Relaxed structures: amorphous Co68B21Si11

A learned potential made each cell by melting and quenching, and DFT then relaxed it at 0 K.

A cell of the glass, with its volume free (B21Co67Si11), relaxed in r2SCAN:
99
Lattice="9.877 0 0 0 9.877 0 0 0 9.877" pbc="T T T"
B 8.134 7.465 0.011
Co 9.121 5.779 0.117
Co 6.407 6.327 0.11
B 3.736 2.78 0.308
Co 1.665 3.112 0.517
Co 0.572 7.826 0.577
Co 8.477 9.32 0.62
Co 1.805 5.699 0.735
B 6.745 8.262 0.685
Co 6.037 0.219 0.76
Co 5.434 4.135 0.817
Si 4.214 6.156 1.038
B 0.291 4.445 1.136
Co 2.883 8.057 1.069
Co 7.088 2.406 1.254
Si 9.531 1.375 1.362
Co 1.591 0.255 1.542
Co 7.658 4.653 1.67
Co 4.654 2.042 1.821
Si 4.014 9.769 1.972
Co 7.814 7.163 2.098
Co 5.39 7.943 2.082
Co 3.459 4.237 2.179
B 1.533 7.12 2.271
Co 9.639 3.239 2.544
Co 9.862 5.756 2.592
Co 2.099 2.286 2.657
Co 9.83 8.447 2.724
Si 7.847 9.526 2.786
Co 5.891 5.879 3.164
Co 3.391 6.69 3.173
Co 6.034 0.814 3.346
Co 5.654 3.47 3.33
Si 7.829 2.305 3.411
Co 2.141 8.838 3.427
Co 0.271 0.874 3.612
Si 1.46 4.278 3.77
Co 3.547 0.945 3.872
B 4.169 5.078 4.003
Co 7.788 4.64 4.06
Si 4.388 8.663 4.053
Si 8.662 6.923 4.241
Co 1.209 6.902 4.308
Co 6.721 8.242 4.364
Co 3.456 3.317 4.628
B 1.626 2.102 4.686
B 4.998 2.056 4.714
B 1.793 0.268 4.863
Co 8.103 0.594 5.043
Co 9.378 2.888 5.039
Co 4.713 6.925 5.332
Co 0.138 8.836 5.254
Co 6.881 2.639 5.423
Co 9.806 5.184 5.355
B 6.659 6.29 5.35
Co 2.707 5.534 5.459
Co 5.324 0.232 5.572
Co 5.353 4.643 5.579
Co 2.594 8.443 5.895
Co 3.001 1.371 6.09
Co 1.522 3.514 6.216
Co 0.537 1.133 6.316
B 6.138 7.921 6.291
B 7.227 9.214 6.264
Co 8.149 7.304 6.412
Co 7.653 4.77 6.501
Co 4.866 2.584 6.659
B 3.46 3.979 6.684
Co 0.963 6.783 6.683
B 0.848 8.885 7.206
Co 8.551 2.53 7.34
Si 3.736 6.496 7.33
Co 4.53 8.723 7.33
Co 6.601 0.964 7.369
B 6.539 3.234 7.398
Co 8.8 9.75 7.367
Co 6.031 6.33 7.486
B 4.316 0.975 7.702
Co 2.342 0.172 7.845
Co 9.57 4.903 7.814
Co 2.268 5.029 8.099
Si 0.833 2.807 8.206
Co 3.084 2.652 8.283
Co 4.779 4.488 8.35
B 7.868 6.276 8.362
Co 9.443 7.729 8.385
Co 6.942 8.51 8.439
Co 2.218 7.738 8.505
B 5.363 0.078 8.786
Co 7.23 4.305 8.947
B 0.918 6.26 8.876
Co 0.373 0.772 9.146
Co 5.509 2.248 9.123
Si 7.834 1.237 9.238
Co 4.756 8.067 9.544
B 1.899 9.323 9.647
Co 3.628 0.644 9.777
Co 9.13 3.175 9.833
B 3.21 4.423 9.814

A cell of the glass, with its volume free (B21Co67Si11), relaxed in r2SCAN:
99
Lattice="9.8586 0 0 0 9.8586 0 0 0 9.8586" pbc="T T T"
Si 2.606 5.704 0.02
Co 7.995 0.578 0.053
B 5.65 2.123 0.156
Co 5.439 0.105 0.29
Co 0.709 0.422 0.301
Co 1.278 7.621 0.438
B 1.581 2.365 0.519
Co 7.497 2.878 0.828
Co 7.35 8.218 0.844
Co 3.046 9.262 0.773
Co 3.805 2.983 1.026
Co 9.21 4.468 1.023
B 0.769 5.806 1.021
B 9.383 8.658 1.001
Co 4.506 5.321 1.143
Co 7.044 5.467 1.207
B 5.726 3.722 1.446
B 5.75 6.999 1.35
Co 1.789 4.123 1.688
B 6.837 0.142 1.897
Co 9.712 2.375 1.932
Co 9.129 6.765 2.048
Si 3.462 7.291 1.951
B 4.044 0.601 2.069
Co 5.624 1.785 2.137
Co 2.181 1.379 2.187
Co 8.744 0.15 2.331
Co 5.282 8.72 2.294
Co 1.157 9.002 2.297
B 7.557 1.767 2.542
Co 1.517 6.502 2.834
B 3.507 5.435 2.898
B 3.044 2.899 3.045
Co 7.181 3.948 3.049
B 7.851 5.835 3.239
Co 5.534 6.139 3.194
B 9.41 8.342 3.225
Co 7.336 7.963 3.317
B 1.212 2.981 3.366
Co 4.729 3.797 3.39
Co 3.193 9.061 3.429
Co 9.761 4.652 3.471
Si 0.703 1.015 3.887
Co 4.126 1.377 4.026
B 6.268 2.384 4.008
Co 6.549 0.395 4.052
Co 2.307 4.507 4.1
Co 8.51 2.236 4.186
Co 3.19 6.759 4.524
Si 5.172 7.961 4.532
Co 9.096 6.986 4.626
Co 1.202 8.429 4.595
B 8.231 4.337 4.717
Co 8.838 9.646 4.698
B 1.059 5.924 4.829
B 2.646 0.334 4.95
B 6.482 3.919 5.028
Co 6.904 5.953 5.105
Co 0.686 3.043 5.393
Si 3.185 3.008 5.396
Co 4.532 5.023 5.543
Co 7.055 8.378 5.775
B 9.284 1.538 5.914
Co 5.48 2.468 5.865
Co 1.054 0.432 6.079
Co 9.404 5.239 6.092
Co 3.219 8.583 6.068
Si 5.267 9.829 6.222
Co 7.389 0.87 6.345
Co 8.122 3.194 6.396
B 3.359 6.506 6.529
Co 1.151 7.13 6.494
Co 3.372 1.192 6.634
Co 2.139 4.881 6.628
Si 9.251 8.622 6.597
Co 5.267 7.171 6.914
Co 6.341 4.762 7.079
Co 7.971 6.754 7.327
Si 0.242 3.803 7.611
Si 3.978 3.185 7.776
Co 9.199 0.793 7.867
Si 1.462 1.748 7.923
Co 5.38 1.377 8.123
Co 4.146 5.401 8.185
Co 2.649 7.306 8.233
Co 4.13 9.216 8.249
Co 1.668 9.33 8.213
Co 6.728 8.906 8.28
Co 7.364 2.285 8.392
Co 0.605 5.845 8.597
Co 8.129 4.485 8.677
Co 9.299 8.429 8.83
Co 2.089 3.699 8.989
Co 6.314 6.334 8.996
Co 5.753 3.928 9.243
Co 3.193 1.332 9.361
Co 9.578 2.584 9.442
Si 8.616 6.516 9.707
Co 4.512 7.536 9.709

A cell of the glass, with its volume free (B21Co69Si11), relaxed in r2SCAN:
101
Lattice="9.9221 0 0 0 9.9221 0 0 0 9.9221" pbc="T T T"
Co 0.841 3.6 0.037
Co 6.099 3.173 0.269
Co 5.948 0.339 0.482
Co 3.114 0.43 0.536
Co 8.85 5.848 0.463
Co 0.722 8.943 0.501
Co 4.403 6.924 0.769
Co 8.147 9.122 0.945
Co 0.928 1.261 1.001
B 2.218 4.61 1.035
Co 4.201 4.332 1.224
Co 1.708 6.717 1.22
B 2.965 8.325 1.172
Co 8.106 1.573 1.35
Co 6.439 5.538 1.342
B 6.116 8.412 1.286
B 7.491 7.267 1.63
Co 4.787 1.871 1.795
Co 2.58 2.672 1.838
Co 8.034 3.849 1.945
Si 9.647 7.677 2.03
Si 0.275 5.011 2.111
B 5.881 3.82 2.228
Co 4.449 9.252 2.288
Co 0.282 2.807 2.611
Co 1.909 9.143 2.696
Co 6.784 0.05 2.817
Co 9.553 0.238 2.767
B 3.224 0.955 2.833
Co 2.467 4.899 2.918
Si 4.693 5.545 3.028
Co 8.343 6.004 3.032
Co 5.973 7.411 3.046
Co 3.328 7.245 3.058
B 1.514 1.209 3.199
B 8.569 1.915 3.263
Co 6.615 2.343 3.268
Co 4.459 3.361 3.704
Co 8.282 8.344 3.726
Co 0.907 6.804 3.755
Co 6.535 4.958 4.136
Co 4.938 0.914 4.23
B 4.367 8.638 4.292
Co 2.374 2.737 4.396
Co 8.443 3.54 4.417
Co 0.718 4.519 4.45
B 7.105 6.933 4.74
Co 2.771 0.359 4.832
Co 0.253 1.731 4.802
Co 0.397 9.187 4.809
Co 7.823 0.897 4.897
Co 6.234 8.874 5.014
Co 2.562 7.935 5.05
Co 2.774 5.472 5.161
Co 4.828 6.818 5.208
Co 8.832 5.806 5.413
Co 6.374 2.784 5.573
Si 4.92 4.582 5.705
B 9.718 3.842 5.997
B 8.686 2.395 6.119
Co 8.354 8.123 6.134
Co 4.055 2.368 6.171
B 1.708 3.604 6.168
Co 0.593 7.18 6.204
Co 6.718 5.918 6.5
Co 5.472 0.571 6.576
B 7.368 9.814 6.565
Co 9.446 0.478 6.748
Co 1.831 1.633 6.697
Co 4.124 8.584 6.831
Si 1.847 9.221 6.802
Co 8.021 4.109 7.089
Si 2.776 6.686 7.147
Si 6.285 8.012 7.247
Co 3.353 4.435 7.269
Co 0.924 5.132 7.271
Co 7.439 1.739 7.508
Co 0.054 2.84 7.697
Co 5.653 3.749 7.776
Co 8.691 6.483 7.932
Co 3.388 0.566 8.096
B 1.931 3.369 8.073
Co 4.878 6.316 8.097
Co 0.119 8.603 8.105
Co 7.711 9.382 8.467
Si 5.329 1.609 8.616
B 9.379 4.694 8.642
B 1.476 0.091 8.84
B 1.649 1.843 8.923
Si 6.975 5.178 8.987
Co 2.609 8.141 9.046
Si 0.745 6.623 9.064
Co 9.485 0.975 9.152
Si 4.837 8.704 9.182
Co 3.484 2.894 9.332
B 4.679 4.691 9.283
Co 2.728 5.437 9.284
B 7.404 1.26 9.443
Co 8.319 3.203 9.455
Co 6.774 7.384 9.542
B 8.78 7.836 9.479
